Relaxed surfaces of PbZn31Te32 (Pm)

Miller indices refer to the conventional cell with roughly a = 8.6 Å, b = 8.6 Å, c = 24.5 Å, beta = 89.4°. A slab's termination, or an adsorbate's site, needn't be the most stable one. Unless it was free, the lattice is the bulk crystal's, which may come from another functional.

A (010) slab (2 Pb, 64 Te and 62 Zn atoms), relaxed in r2SCAN+rVV10 with the first 63 atoms held:
128
Lattice="8.6205 0 0 -0.312 24.4791 0 0 0 29.5775" pbc="T T F"
Zn 2.015 21.262 11.447
Zn 2.044 3.143 11.516
Zn 6.217 3.19 11.521
Te -0.196 19.849 11.548
Te 4.19 19.764 11.495
Te 4.177 1.525 11.575
Te 4.167 7.729 11.591
Te 8.483 7.675 11.567
Zn 2 9.22 11.567
Zn 6.339 9.218 11.57
Te -0.132 13.75 11.568
Te 4.16 13.759 11.565
Zn 2.007 15.29 11.565
Zn 6.33 15.253 11.588
Zn 6.264 21.396 11.555
Pb 0.557 0.109 13.723
Te 2.036 4.612 13.723
Te 6.317 4.643 13.723
Zn 8.496 6.145 13.723
Zn 4.168 6.171 13.723
Te 2.01 10.729 13.723
Te 6.333 10.737 13.723
Zn -0.132 12.245 13.723
Zn 4.166 12.243 13.723
Te 1.989 16.817 13.723
Te 6.303 16.802 13.723
Zn -0.171 18.338 13.723
Zn 4.145 18.341 13.723
Te 2.465 22.45 13.723
Te 6.342 22.93 13.723
Zn 4.164 24.446 13.723
Te 4.177 1.525 15.871
Zn 2.044 3.143 15.929
Zn 6.217 3.19 15.924
Te 4.167 7.729 15.855
Te 8.483 7.675 15.878
Zn 2 9.22 15.878
Zn 6.339 9.218 15.876
Te -0.132 13.75 15.877
Te 4.16 13.759 15.881
Zn 2.007 15.29 15.88
Zn 6.33 15.253 15.857
Te -0.196 19.849 15.898
Zn 6.264 21.396 15.891
Te 4.19 19.764 15.951
Zn 2.015 21.262 15.999
Te 8.428 1.783 16.101
Zn 4.29 0.005 18.045
Zn 8.578 0.022 18.045
Te 2.082 4.708 18.045
Te 6.267 4.741 18.045
Zn 8.493 6.161 18.045
Zn 4.166 6.296 18.045
Te 2.009 10.724 18.045
Te 6.326 10.723 18.045
Zn -0.143 12.248 18.045
Zn 4.167 12.245 18.045
Te 6.379 16.71 18.045
Te 2.014 16.794 18.045
Zn 4.247 18.199 18.045
Zn -0.154 18.312 18.045
Te 1.831 22.945 18.045
Te 6.149 22.945 18.045
Te 8.589 1.495 6.973
Te 4.18 7.627 7.041
Te 4.278 1.442 7.13
Te 8.493 7.57 7.084
Te -0.135 13.599 7.054
Te 4.155 13.616 7.07
Te -0.253 19.764 7.111
Te 4.059 19.757 7.092
Zn 2.111 2.682 7.8
Zn 6.442 2.682 7.807
Zn 2.018 8.805 7.786
Zn 6.344 8.801 7.79
Zn 2.001 14.836 7.796
Zn 6.329 14.804 7.776
Zn 1.907 20.976 7.834
Zn 6.204 20.974 7.833
Zn 8.594 0.087 9.193
Zn 4.296 0.052 9.349
Zn 8.51 6.214 9.337
Zn 4.191 6.315 9.312
Zn -0.14 12.304 9.334
Zn 4.167 12.302 9.338
Zn 4.172 18.312 9.282
Zn -0.191 18.368 9.331
Te 2.084 4.716 9.404
Te 6.317 4.731 9.392
Te 2.012 10.769 9.449
Te 1.981 16.831 9.427
Te 6.318 16.779 9.423
Te 1.832 22.995 9.449
Te 6.162 22.994 9.441
Te 6.328 10.77 9.45
Te 8.436 1.757 11.25
Te 8.565 1.608 20.135
Te -0.247 19.905 20.147
Te 4.074 19.907 20.111
Te 4.262 1.586 20.16
Zn 2.084 3.151 20.208
Zn 6.408 3.163 20.195
Te 8.497 7.72 20.174
Te 4.181 7.756 20.215
Te -0.144 13.784 20.183
Te 4.15 13.794 20.174
Zn 1.883 21.463 20.248
Zn 2.015 9.281 20.288
Zn 6.347 9.277 20.285
Zn 1.994 15.343 20.274
Zn 6.316 15.307 20.302
Zn 6.224 21.468 20.252
Zn 4.228 5.701 21.781
Zn 8.538 5.703 21.781
Zn -0.129 11.811 21.832
Zn 4.172 11.811 21.819
Zn -0.205 17.914 21.784
Zn 4.106 17.941 21.766
Zn 4.02 24.047 21.798
Te 2.072 4.475 22.489
Te 6.386 4.475 22.485
Te 6.332 10.606 22.547
Te 1.959 16.714 22.507
Te 6.255 16.713 22.51
Te 1.903 22.788 22.501
Te 6.15 22.798 22.498
Te 2.02 10.598 22.557
Pb 0.027 0.34 22.851

A (010) slab (2 Pb, 64 Te and 62 Zn atoms), relaxed in r2SCAN+rVV10 with the first 64 atoms held:
128
Lattice="8.6205 0 0 -0.312 24.4791 0 0 0 29.7654" pbc="T T F"
Pb 0.557 0.109 11.532
Te 2.036 4.612 11.532
Te 6.317 4.643 11.532
Zn 8.496 6.145 11.532
Zn 4.168 6.171 11.532
Te 2.01 10.729 11.532
Te 6.333 10.737 11.532
Zn -0.132 12.245 11.532
Zn 4.166 12.243 11.532
Te 1.989 16.817 11.532
Te 6.303 16.802 11.532
Zn -0.171 18.338 11.532
Zn 4.145 18.341 11.532
Te 2.465 22.45 11.532
Te 6.342 22.93 11.532
Zn 4.164 24.446 11.532
Te 4.177 1.525 13.68
Zn 2.044 3.143 13.739
Zn 6.217 3.19 13.734
Te 4.167 7.729 13.664
Te 8.483 7.675 13.688
Zn 2 9.22 13.688
Zn 6.339 9.218 13.685
Te -0.132 13.75 13.687
Te 4.16 13.759 13.69
Zn 2.007 15.29 13.69
Zn 6.33 15.253 13.667
Te -0.196 19.849 13.707
Zn 6.264 21.396 13.7
Te 4.19 19.764 13.76
Zn 2.015 21.262 13.808
Te 8.428 1.783 13.911
Zn 4.29 0.005 15.855
Zn 8.578 0.022 15.855
Te 2.082 4.708 15.855
Te 6.267 4.741 15.855
Zn 8.493 6.161 15.855
Zn 4.166 6.296 15.855
Te 2.009 10.724 15.855
Te 6.326 10.723 15.855
Zn -0.143 12.248 15.855
Zn 4.167 12.245 15.855
Te 6.379 16.71 15.855
Te 2.014 16.794 15.855
Zn 4.247 18.199 15.855
Zn -0.154 18.312 15.855
Te 1.831 22.945 15.855
Te 6.149 22.945 15.855
Te 8.428 1.783 17.799
Te 4.19 19.764 17.949
Zn 2.015 21.262 17.901
Te 4.177 1.525 18.029
Zn 2.044 3.143 17.971
Zn 6.217 3.19 17.975
Te 4.167 7.729 18.045
Te 8.483 7.675 18.021
Zn 2 9.22 18.022
Zn 6.339 9.218 18.024
Te -0.132 13.75 18.023
Te 4.16 13.759 18.019
Zn 2.007 15.29 18.02
Zn 6.33 15.253 18.042
Te -0.196 19.849 18.002
Zn 6.264 21.396 18.009
Te 2.073 4.602 7.012
Te 6.308 4.617 7.005
Te 2.015 10.604 7.048
Te 2.018 16.636 7.028
Te 6.384 16.57 6.996
Te 6.329 10.603 7.053
Te 1.852 22.821 7.099
Te 6.134 22.805 7.093
Zn 8.502 5.752 7.746
Zn 4.187 5.858 7.733
Zn 4.231 17.772 7.701
Zn 8.291 24.048 7.737
Zn -0.138 11.82 7.771
Zn 4.171 11.815 7.776
Zn -0.137 17.856 7.757
Zn 3.997 24.051 7.828
Te 8.463 1.783 9.021
Zn 2.049 3.209 9.241
Zn 6.265 3.245 9.248
Zn 2.023 21.283 9.207
Zn 2.007 9.276 9.309
Zn 6.344 9.274 9.315
Zn 2.014 15.345 9.31
Zn 6.332 15.33 9.311
Te 4.192 19.766 9.318
Zn 6.265 21.422 9.316
Te 4.197 1.589 9.437
Te 8.489 7.718 9.42
Te 4.174 7.766 9.442
Te -0.133 13.799 9.419
Te 4.169 13.803 9.417
Te -0.191 19.863 9.385
Te 2.016 4.651 20.132
Te 6.308 4.67 20.134
Te 6.308 16.834 20.136
Te 1.985 16.855 20.133
Te 2.062 22.771 20.059
Zn 4.159 6.216 20.238
Zn 8.48 6.19 20.232
Te 2.006 10.759 20.156
Te 6.326 10.765 20.154
Zn 4.162 12.294 20.246
Zn -0.176 18.391 20.237
Zn 4.152 18.371 20.224
Te 6.165 22.987 20.155
Zn 4.304 0.082 20.268
Zn -0.141 12.302 20.258
Pb 0.182 0.399 20.558
Zn 2.004 8.752 21.777
Zn 6.325 8.754 21.773
Zn 2 14.865 21.775
Zn 6.313 14.853 21.785
Zn 2.026 20.862 21.769
Zn 6.277 20.96 21.763
Zn 6.312 2.882 22.024
Zn 1.957 2.9 22.061
Te 4.139 1.495 22.468
Te 4.165 7.548 22.499
Te 8.474 7.529 22.491
Te 4.153 13.648 22.497
Te -0.15 13.653 22.509
Te -0.184 19.744 22.483
Te 4.176 19.664 22.506
Te 8.424 2.236 23.305

A (100) slab (2 Pb, 64 Te and 62 Zn atoms), relaxed in r2SCAN+rVV10 with the first 63 atoms held:
128
Lattice="8.6447 0 0 0 24.4811 0 0 0 29.8433" pbc="T T F"
Te 2.132 16.806 11.644
Te 6.513 16.806 11.644
Zn 4.322 18.239 11.625
Zn 0 18.363 11.626
Te 2.148 23.01 11.576
Te 6.497 23.01 11.576
Zn 4.322 0.049 11.67
Te 2.158 10.776 11.715
Te 6.487 10.776 11.715
Zn 0 12.292 11.702
Zn 4.322 12.29 11.702
Te 2.228 4.773 11.821
Te 6.417 4.773 11.821
Zn 0 6.194 11.758
Zn 0 0.09 11.854
Zn 4.322 6.338 11.858
Zn 2.202 21.37 13.637
Zn 6.443 21.37 13.637
Te 4.322 19.82 13.706
Te 4.322 1.616 13.821
Te 0 13.826 13.849
Te 4.322 13.839 13.842
Zn 2.153 15.345 13.836
Zn 6.492 15.345 13.836
Te 0 19.919 13.755
Zn 2.168 3.167 13.916
Zn 6.477 3.167 13.916
Te 0 7.761 13.896
Zn 2.135 9.31 13.903
Zn 6.51 9.31 13.903
Te 0 1.633 14.014
Te 4.322 7.854 13.971
Te 2.378 22.805 15.83
Te 6.266 22.805 15.83
Zn 4.322 0.087 15.957
Te 2.154 10.84 16.042
Te 6.49 10.84 16.042
Zn 0 12.345 16.024
Zn 4.322 12.342 16.013
Te 2.156 16.915 15.96
Te 6.489 16.915 15.96
Zn 0 18.445 15.954
Zn 4.322 18.429 15.95
Te 2.175 4.741 16.056
Te 6.47 4.741 16.056
Zn 0 6.252 16.062
Zn 4.322 6.279 16.079
Pb 0 0.008 16.557
Te 4.322 1.671 18.123
Te 0 13.889 18.146
Te 4.322 13.894 18.145
Zn 2.155 15.397 18.116
Zn 6.489 15.397 18.116
Te 4.322 19.909 18.141
Te 0 20.005 18.094
Zn 2.207 21.474 18.083
Zn 6.438 21.474 18.083
Te 0 7.801 18.203
Te 4.322 7.824 18.227
Zn 2.157 9.327 18.201
Zn 6.487 9.327 18.201
Zn 2.276 3.356 18.285
Zn 6.369 3.356 18.285
Pb 0 0.528 7.031
Te 2.165 10.585 7.227
Te 6.48 10.585 7.227
Te 2.169 16.731 7.199
Te 6.475 16.731 7.199
Te 2.184 22.947 7.191
Te 6.461 22.947 7.191
Te 2.155 4.52 7.323
Te 6.49 4.52 7.323
Zn 0 11.797 7.93
Zn 4.322 11.809 7.939
Zn 0 17.935 7.904
Zn 4.322 17.966 7.923
Zn 4.322 24.163 7.921
Zn 4.322 5.731 8.035
Zn 0 5.751 8.015
Zn 2.154 15.344 9.423
Zn 6.49 15.344 9.423
Zn 2.143 21.518 9.376
Zn 6.502 21.518 9.376
Zn 2.161 9.288 9.506
Zn 6.483 9.288 9.506
Te 0 13.805 9.54
Te 0 19.959 9.505
Te 4.322 19.965 9.545
Te 4.322 1.675 9.593
Zn 2.163 3.248 9.633
Zn 6.482 3.248 9.633
Te 0 7.753 9.632
Te 4.322 7.756 9.64
Te 4.322 13.819 9.552
Te 0 1.727 9.796
Te 0 2.16 18.764
Te 2.148 16.971 20.242
Te 6.497 16.971 20.242
Te 2.133 23.157 20.155
Te 6.511 23.157 20.155
Zn 4.322 0.178 20.322
Te 2.158 10.925 20.29
Te 6.487 10.925 20.29
Zn 0 18.533 20.319
Te 2.23 4.894 20.441
Te 6.415 4.894 20.441
Zn 0 6.344 20.445
Zn 0 12.456 20.39
Zn 4.322 12.454 20.387
Zn 4.322 18.476 20.37
Zn 0 0.247 20.593
Zn 4.322 6.494 20.577
Zn 2.162 21.144 21.779
Zn 6.483 21.144 21.779
Zn 2.153 15.001 21.902
Zn 6.492 15.001 21.902
Zn 2.132 2.788 21.974
Zn 6.513 2.788 21.974
Zn 2.149 8.99 21.991
Zn 6.496 8.99 21.991
Te 0 19.944 22.528
Te 4.322 19.951 22.538
Te 4.322 1.525 22.561
Te 0 13.793 22.646
Te 4.322 13.809 22.631
Te 0 7.748 22.677
Te 4.322 7.873 22.8
Te 0 1.59 22.857

A (114) slab (3 Pb, 96 Te and 93 Zn atoms), relaxed in r2SCAN+rVV10 with the first 64 atoms held:
192
Lattice="12.2083 0 0 -0.1517 34.7309 0 0 0 25.6331" pbc="T T F"
Zn 9.19 28.104 11.512
Te 4.47 0.053 11.561
Zn 3.006 2.294 11.615
Zn 8.952 2.353 11.623
Te 10.582 4.43 11.607
Zn 2.971 6.572 11.619
Zn 9.065 6.586 11.619
Te 4.498 8.729 11.61
Zn 2.986 10.895 11.633
Zn 9.06 10.904 11.627
Te 4.506 13.047 11.636
Te 10.6 13.045 11.62
Zn 2.976 15.197 11.623
Zn 9.081 15.2 11.627
Te 4.5 17.349 11.621
Te 10.624 17.339 11.619
Zn 2.979 19.51 11.633
Zn 9.114 19.493 11.598
Te 4.517 21.651 11.626
Te 10.606 21.667 11.621
Zn 2.986 23.809 11.621
Zn 9.082 23.836 11.636
Te 10.692 25.932 11.558
Te 4.477 25.989 11.621
Zn 2.957 28.169 11.637
Te 10.51 30.408 11.596
Zn 8.966 32.603 11.609
Te 4.53 4.438 11.691
Te 10.573 8.753 11.662
Te 4.547 30.297 11.686
Zn 3.009 32.459 11.673
Te 10.388 0.162 11.816
Zn 5.949 0.229 13.734
Te 7.6 19.399 13.745
Zn 6.093 21.519 13.737
Te 7.896 27.576 13.712
Te 1.277 32.632 13.699
Zn 12.089 0.083 13.811
Te 1.437 2.228 13.751
Te 7.486 2.359 13.803
Zn 12.121 4.393 13.76
Te 1.429 6.558 13.766
Te 7.554 6.617 13.785
Zn 6.007 8.745 13.772
Zn 12.122 8.721 13.792
Te 1.441 10.875 13.774
Te 7.541 10.882 13.775
Zn 6.028 13.027 13.782
Zn 12.124 13.033 13.776
Te 1.444 15.187 13.769
Te 7.553 15.167 13.777
Zn -0.076 17.349 13.78
Zn 6.016 17.301 13.776
Te 1.439 19.514 13.781
Zn -0.087 21.671 13.782
Te 7.537 23.7 13.776
Te 1.436 23.838 13.759
Zn 5.967 25.825 13.778
Zn -0.094 26.01 13.782
Te 1.35 28.239 13.751
Zn 12.025 30.414 13.759
Te 7.484 32.946 13.751
Zn 6.002 4.51 13.857
Pb 6.328 30.198 14.121
Te 9.996 0.055 6.376
Te 4.661 0.019 7.123
Te 10.655 4.339 7.128
Te 4.6 8.713 7.148
Te 4.659 21.663 7.131
Te 10.723 26.049 7.145
Te 4.643 4.412 7.156
Te 10.718 8.703 7.177
Te 4.615 13.031 7.156
Te 10.716 13.036 7.152
Te 4.622 17.356 7.15
Te 10.724 17.365 7.151
Te 10.715 21.708 7.159
Te 4.617 26.028 7.157
Te 4.658 30.334 7.154
Te 10.623 30.469 7.155
Zn 9.278 2.175 7.611
Zn 9.19 32.621 7.595
Zn 3.481 2.21 7.837
Zn 3.457 23.827 7.842
Zn 9.512 28.23 7.841
Zn 3.443 32.504 7.841
Zn 9.499 6.53 7.858
Zn 3.387 6.553 7.874
Zn 3.396 10.875 7.879
Zn 9.509 10.873 7.876
Zn 3.413 15.196 7.87
Zn 9.512 15.203 7.873
Zn 3.419 19.523 7.87
Zn 9.518 19.533 7.865
Zn 9.514 23.883 7.879
Zn 3.402 28.193 7.881
Pb 11.716 34.68 9.098
Zn 6 0.021 9.387
Zn 5.953 4.404 9.432
Zn 12.021 4.434 9.363
Zn 5.969 8.72 9.387
Zn 12.052 8.738 9.441
Zn 5.968 13.042 9.405
Zn 12.075 13.04 9.398
Zn 5.976 17.36 9.399
Zn 12.09 17.352 9.393
Zn 5.983 21.68 9.401
Zn 12.083 21.668 9.399
Zn -0.055 25.953 9.35
Zn 5.972 26.017 9.406
Zn 12.013 30.334 9.383
Zn 5.981 30.357 9.424
Te 7.473 2.227 9.479
Te 1.477 2.356 9.467
Te 1.385 6.574 9.505
Te 7.504 6.558 9.502
Te 1.404 10.884 9.518
Te 7.504 10.88 9.501
Te 1.413 15.191 9.499
Te 7.513 15.199 9.506
Te 1.418 19.511 9.501
Te 7.521 19.517 9.498
Te 1.459 23.796 9.468
Te 7.511 23.856 9.511
Te 1.386 28.177 9.498
Te 7.514 28.185 9.486
Te 1.498 32.366 9.525
Te 7.409 32.592 9.493
Te 4.465 21.681 15.84
Te 4.406 0.049 15.873
Te 4.411 4.413 15.937
Te 10.553 4.391 15.886
Te 4.44 8.718 15.892
Te 10.556 8.723 15.912
Te 4.453 13.034 15.895
Te 10.557 13.031 15.896
Te 10.569 17.344 15.902
Te 4.454 17.352 15.89
Te 10.577 21.683 15.924
Te 10.634 25.955 15.949
Te 4.369 26.061 15.875
Te 10.42 30.415 15.857
Te 10.577 0.089 15.965
Zn 2.894 2.227 15.99
Zn 9.003 2.233 15.993
Zn 2.878 6.573 16.007
Zn 9.024 6.56 16.006
Zn 2.907 10.881 16
Zn 9.011 10.877 15.999
Zn 2.914 15.192 15.993
Zn 9.021 15.193 16
Zn 2.929 19.526 15.995
Zn 9.044 19.517 15.99
Zn 2.894 23.857 15.971
Zn 9.018 23.86 15.974
Zn 9.082 28.1 16.005
Zn 2.692 28.158 16.039
Zn 8.913 32.644 15.973
Zn 2.624 32.66 16.004
Te 4.049 30.434 16.212
Zn 6.427 0.03 17.486
Zn 0.337 4.406 17.528
Zn 6.436 4.38 17.537
Zn 0.34 8.729 17.544
Zn 6.444 8.707 17.521
Zn 0.348 13.024 17.525
Zn 6.45 13.04 17.527
Zn 0.365 17.324 17.522
Zn 6.459 17.368 17.516
Zn 6.444 21.699 17.489
Zn 6.394 26.042 17.475
Zn 0.328 0.115 17.619
Zn 0.385 21.629 17.553
Zn 0.182 30.439 17.563
Zn 6.242 30.422 17.571
Te 7.56 28.25 18.144
Te 7.627 2.197 18.23
Te 7.653 6.543 18.244
Te 7.652 10.871 18.244
Te 1.571 15.17 18.249
Te 7.661 15.203 18.246
Te 7.66 19.541 18.223
Te 7.624 23.892 18.208
Te 7.5 32.592 18.19
Te 1.576 2.268 18.265
Te 1.536 6.567 18.262
Te 1.565 10.876 18.257
Te 1.587 19.465 18.251
Te 1.667 23.739 18.277
Te 1.386 28.258 18.298
Te 1.322 32.653 18.294
Pb 11.788 25.876 18.684
